Relaxed surfaces of Cu2GeTeSe2 (Imm2)

Miller indices refer to the conventional cell with roughly a = 4.1 Å, b = 12.1 Å, c = 5.8 Å. A slab's termination, or an adsorbate's site, needn't be the most stable one. Unless it was free, the lattice is the bulk crystal's, which may come from another functional.

A (101) slab (6 Cu, 3 Ge, 6 Se and 3 Te atoms), relaxed in RPBE with the first 6 atoms held:
18
Lattice="7.0935 0 0 -3.4424 6.2022 0 0 0 22.0002" pbc="T T F"
Cu 4.645 0.082 10.531
Cu -2.183 4.101 10.531
Ge 1.086 1.844 10.735
Te 2.425 4.12 11.418
Se 5.849 2.021 11.469
Se -1.072 6.095 11.469
Ge 3.526 5.989 6.801
Cu 3.712 2.05 7.807
Cu -0.008 4.24 7.807
Te 1.166 1.981 8.011
Se 4.742 4.156 8.073
Se 1.332 6.163 8.073
Cu 5.868 2.091 13.986
Cu -1.019 6.146 13.986
Ge 2.344 3.982 14.149
Se 3.556 1.972 14.816
Se -0.001 4.066 14.816
Te 3.626 6.16 14.977

A (101) slab with N added as an adsorbate (6 Cu, 3 Ge, 1 N, 6 Se and 3 Te atoms), relaxed in RPBE with the first 12 atoms held:
19
Lattice="7.0935 0 0 -3.4424 6.2022 0 0 0 22.0002" pbc="T T F"
Te 3.626 6.16 5.773
Se 3.556 1.972 5.934
Se -0.001 4.066 5.934
Ge 2.344 3.982 6.601
Cu 5.868 2.091 6.764
Cu -1.019 6.146 6.764
Se 5.849 2.021 9.281
Te 2.425 4.12 9.332
Se -1.072 6.095 9.281
Ge 1.086 1.844 10.015
Cu 4.645 0.082 10.219
Cu -2.183 4.101 10.219
Se 4.404 4.073 12.61
Se 1.048 6.08 12.659
Cu -0.345 4.162 12.816
Te 1.304 2.167 12.857
Cu 5.408 2.103 13.339
N -0.106 1.189 13.909
Ge 3.022 5.599 14.269

A (101) slab with N added as an adsorbate (6 Cu, 3 Ge, 1 N, 6 Se and 3 Te atoms), relaxed in RPBE with the first 12 atoms held:
19
Lattice="7.0935 0 0 -3.4424 6.2022 0 0 0 22.0002" pbc="T T F"
Ge 3.526 5.989 5.551
Cu 3.712 2.05 6.557
Cu -0.008 4.24 6.557
Te 1.166 1.981 6.761
Se 4.742 4.156 6.823
Se 1.332 6.163 6.823
Cu 4.645 0.082 9.281
Cu -2.183 4.101 9.281
Ge 1.086 1.844 9.485
Se 5.849 2.021 10.219
Te 2.425 4.12 10.168
Se -1.072 6.095 10.219
Cu 2.701 0.105 12.623
Cu -1.21 2.406 12.624
Ge 2.343 3.976 12.972
Se 3.654 2.03 13.703
Se 0.008 4.176 13.704
Te 0.417 0.697 13.932
N 3.09 5.238 14.085

A (101) slab with N added as an adsorbate (6 Cu, 3 Ge, 1 N, 6 Se and 3 Te atoms), relaxed in RPBE with the first 12 atoms held:
19
Lattice="7.0935 0 0 -3.4424 6.2022 0 0 0 22.0002" pbc="T T F"
Ge 3.526 5.989 5.551
Cu 3.712 2.05 6.557
Cu -0.008 4.24 6.557
Te 1.166 1.981 6.761
Se 4.742 4.156 6.823
Se 1.332 6.163 6.823
Cu 4.645 0.082 9.281
Cu -2.183 4.101 9.281
Ge 1.086 1.844 9.485
Se 5.849 2.021 10.219
Te 2.425 4.12 10.168
Se -1.072 6.095 10.219
Cu 5.612 1.786 12.701
Cu -0.572 6.009 12.685
Ge 2.374 4.103 12.877
N 0.495 4.445 13.278
Se 3.391 2.001 13.697
Te -3.274 6.177 13.69
Se -0.232 3.168 14.33

A (101) slab (6 Cu, 3 Ge, 6 Se and 3 Te atoms), relaxed in RPBE with the first 12 atoms held:
18
Lattice="7.0935 0 0 -3.4424 6.2022 0 0 0 22.0002" pbc="T T F"
Te 3.626 6.16 5.773
Se 3.556 1.972 5.934
Se -0.001 4.066 5.934
Ge 2.344 3.982 6.601
Cu 5.868 2.091 6.764
Cu -1.019 6.146 6.764
Se 5.849 2.021 9.281
Te 2.425 4.12 9.332
Se -1.072 6.095 9.281
Ge 1.086 1.844 10.015
Cu 4.645 0.082 10.219
Cu -2.183 4.101 10.219
Se 4.585 4.155 12.625
Se 1.204 6.136 12.689
Te 1.218 1.981 12.764
Cu -0.145 4.194 12.923
Cu 5.69 2.049 12.971
Ge 3.391 5.96 13.98

A (101) slab with C added as an adsorbate (1 C, 6 Cu, 3 Ge, 6 Se and 3 Te atoms), relaxed in RPBE with the first 12 atoms held:
19
Lattice="7.0935 0 0 -3.4424 6.2022 0 0 0 22.0002" pbc="T T F"
Ge 3.526 5.989 5.551
Cu 3.712 2.05 6.557
Cu -0.008 4.24 6.557
Te 1.166 1.981 6.761
Se 4.742 4.156 6.823
Se 1.332 6.163 6.823
Cu 4.645 0.082 9.281
Cu -2.183 4.101 9.281
Ge 1.086 1.844 9.485
Se 5.849 2.021 10.219
Te 2.425 4.12 10.168
Se -1.072 6.095 10.219
Cu -1.567 2.918 12.373
Cu 2.683 0.11 12.627
Ge 2.519 4.002 12.979
C -1.147 4.453 13.408
Se 3.663 2.006 13.678
Te -2.762 5.602 14.301
Se 0.453 4.741 14.408

A (101) slab with C added as an adsorbate (1 C, 6 Cu, 3 Ge, 6 Se and 3 Te atoms), relaxed in RPBE with the first 12 atoms held:
19
Lattice="7.0935 0 0 -3.4424 6.2022 0 0 0 22.0002" pbc="T T F"
Ge 3.526 5.989 5.551
Cu 3.712 2.05 6.557
Cu -0.008 4.24 6.557
Te 1.166 1.981 6.761
Se 4.742 4.156 6.823
Se 1.332 6.163 6.823
Cu 4.645 0.082 9.281
Cu -2.183 4.101 9.281
Ge 1.086 1.844 9.485
Se 5.849 2.021 10.219
Te 2.425 4.12 10.168
Se -1.072 6.095 10.219
Cu 2.394 0.361 12.545
Cu 5.578 1.669 12.581
Ge 1.867 3.686 12.918
C -1.956 5.381 13.715
Se 3.487 2.04 13.801
Te 3.14 5.941 14.057
Se -1.127 3.918 14.297

A (101) slab with O added as an adsorbate (6 Cu, 3 Ge, 1 O, 6 Se and 3 Te atoms), relaxed in RPBE with the first 12 atoms held:
19
Lattice="7.0935 0 0 -3.4424 6.2022 0 0 0 22.0002" pbc="T T F"
Te 3.626 6.16 5.773
Se 3.556 1.972 5.934
Se -0.001 4.066 5.934
Ge 2.344 3.982 6.601
Cu 5.868 2.091 6.764
Cu -1.019 6.146 6.764
Se 5.849 2.021 9.281
Te 2.425 4.12 9.332
Se -1.072 6.095 9.281
Ge 1.086 1.844 10.015
Cu 4.645 0.082 10.219
Cu -2.183 4.101 10.219
Te 1.159 1.973 12.746
Se 4.748 4.075 12.668
Se 1.254 6.132 12.667
Cu 3.682 2.015 13.043
Cu -0.029 4.199 13.043
Ge 3.488 5.932 13.821
O 3.541 6.029 15.483

A (101) slab with O added as an adsorbate (6 Cu, 3 Ge, 1 O, 6 Se and 3 Te atoms), relaxed in RPBE with the first 12 atoms held:
19
Lattice="7.0935 0 0 -3.4424 6.2022 0 0 0 22.0002" pbc="T T F"
Te 3.626 6.16 5.773
Se 3.556 1.972 5.934
Se -0.001 4.066 5.934
Ge 2.344 3.982 6.601
Cu 5.868 2.091 6.764
Cu -1.019 6.146 6.764
Se 5.849 2.021 9.281
Te 2.425 4.12 9.332
Se -1.072 6.095 9.281
Ge 1.086 1.844 10.015
Cu 4.645 0.082 10.219
Cu -2.183 4.101 10.219
Se 4.859 0.005 12.669
Se -2.354 4.251 12.669
Te 1.334 2.266 12.81
Cu 3.86 2.099 12.9
Cu -0.038 4.393 12.9
O 0.626 1.064 14.255
Ge 3.347 5.685 14.359

A (101) slab with O added as an adsorbate (6 Cu, 3 Ge, 1 O, 6 Se and 3 Te atoms), relaxed in RPBE with the first 12 atoms held:
19
Lattice="7.0935 0 0 -3.4424 6.2022 0 0 0 22.0002" pbc="T T F"
Ge 3.526 5.989 5.551
Cu 3.712 2.05 6.557
Cu -0.008 4.24 6.557
Te 1.166 1.981 6.761
Se 4.742 4.156 6.823
Se 1.332 6.163 6.823
Cu 4.645 0.082 9.281
Cu -2.183 4.101 9.281
Ge 1.086 1.844 9.485
Se 5.849 2.021 10.219
Te 2.425 4.12 10.168
Se -1.072 6.095 10.219
Cu 5.861 2.217 12.661
Cu -0.906 6.2 12.661
Ge 2.238 3.802 12.938
Se 3.608 1.922 13.66
Se -0.07 4.088 13.66
Te 0.331 0.562 13.937
O 2.974 5.052 14.032

A (101) slab (10 Cu, 5 Ge, 10 Se and 5 Te atoms), relaxed in r2SCAN with the first 10 atoms held:
30
Lattice="6.9273 0 0 -3.3643 6.0555 0 0 0 28.4395" pbc="T T F"
Se 5.705 1.965 11.359
Se -1.053 5.941 11.359
Cu 5.726 2.1 13.764
Cu -0.945 6.025 13.764
Ge 2.246 3.817 13.966
Te 3.556 6.044 14.626
Se 3.506 1.916 14.676
Se -0.028 3.995 14.676
Cu 3.613 2 17.08
Cu -0.007 4.13 17.08
Ge 3.433 5.834 6.758
Cu 3.629 1.999 7.845
Cu -0.014 4.143 7.845
Te 1.135 1.929 7.968
Se 4.617 4.07 8.048
Se 1.315 6.013 8.048
Cu 4.538 0.058 10.441
Cu -2.153 3.995 10.441
Ge 1.042 1.771 10.605
Te 2.356 4.004 11.31
Ge 3.448 5.859 17.292
Te 1.186 2.015 17.924
Se 4.699 3.935 17.981
Se 1.157 6.019 17.981
Cu 4.534 0.004 20.431
Cu -2.198 3.966 20.431
Ge 1.095 1.86 20.608
Se 5.723 1.936 21.241
Se -1.087 5.943 21.241
Te 2.346 3.987 21.426

A (011) slab (12 Cu, 6 Ge, 12 Se and 6 Te atoms), relaxed in r2SCAN with the first 16 atoms held:
36
Lattice="6.9273 0 0 -2.389 7.7775 0 0 0 29.7547" pbc="T T F"
Cu 5.703 1.752 12.295
Cu 4.508 5.64 12.295
Te 1.201 2.497 12.729
Te 0.007 6.386 12.729
Ge 2.512 0.771 14.284
Ge 1.317 4.66 14.284
Se 4.786 1.47 14.503
Se 3.591 5.359 14.503
Cu 4.764 3.591 15.643
Cu 3.57 7.48 15.643
Se 1.252 0.385 16.276
Se 0.057 4.273 16.276
Cu 1.144 2.479 17.46
Cu -0.05 6.368 17.46
Te 3.57 3.224 17.894
Te 2.375 7.113 17.894
Te 5.96 1.854 7.434
Te 4.582 5.627 7.538
Cu 3.768 1.179 8.153
Ge -2.339 7.739 9.043
Ge -0.998 4.004 9.099
Se 1.262 4.641 9.19
Se 2.231 0.692 9.691
Cu 2.387 3.007 10.485
Cu 1.228 6.627 10.466
Se 4.647 3.546 11.083
Se 3.393 7.433 11.09
Ge 4.857 1.5 19.462
Ge 3.646 5.368 19.462
Se 0.202 2.185 19.707
Se -0.997 6.076 19.698
Cu 1.679 0.491 20.422
Cu 0.465 4.413 20.42
Se 3.608 1.325 21.485
Se 2.523 4.824 21.491
Cu 1.662 6.9 21.499

A (010) slab (6 Cu, 3 Ge, 6 Se and 3 Te atoms), relaxed in r2SCAN:
18
Lattice="4.0681 0 0 0 5.7285 0 0 0 30.4012" pbc="T T F"
Se 2.034 4.382 7.139
Cu 0 5.408 7.634
Ge 2.034 3.277 9.222
Te 0 1.568 9.258
Cu 0 0.044 11.332
Se 2.034 4.49 11.287
Cu 2.034 2.905 13.096
Se 0 1.618 13.155
Ge 0 0.387 15.201
Te 2.034 4.392 15.201
Se 0 1.618 17.247
Cu 2.034 2.905 17.306
Cu 0 0.044 19.069
Se 2.034 4.49 19.114
Te 0 1.568 21.144
Ge 2.034 3.277 21.179
Cu 0 5.408 22.767
Se 2.034 4.382 23.263

A (112) slab (10 Cu, 5 Ge, 10 Se and 5 Te atoms), relaxed in r2SCAN with the first 10 atoms held:
30
Lattice="6.9273 0 0 -2.1698 8.7395 0 0 0 25.0661" pbc="T T F"
Cu -0.945 8.091 10.936
Se 2.311 1.498 11.041
Te 3.556 8.436 11.726
Ge 2.246 6.125 11.961
Cu 5.726 4.459 12.426
Se -0.028 6.559 12.551
Cu 2.419 2.489 13.234
Se 3.506 4.635 13.34
Te -0.007 2.833 14.025
Ge 5.61 0.523 14.259
Te 1.169 2.185 7.118
Ge 4.606 8.615 7.092
Se 4.546 0.489 7.794
Cu 1.199 7.41 8.524
Se -1.115 7.19 8.735
Cu 4.838 5.181 9.324
Te 2.326 5.313 9.423
Ge 1.052 2.924 9.558
Cu 4.483 1.213 10.046
Se 5.728 3.297 10.318
Se 3.29 0.887 14.794
Cu -0.04 7.461 14.818
Se 4.589 7.64 15.585
Cu 3.45 5.386 15.652
Cu 1.282 0.478 16.507
Ge -0.107 3.756 16.548
Te 1.134 6.01 16.575
Cu 3.101 2.294 16.672
Se 4.568 4.022 17.242
Se 1.116 2.258 17.96
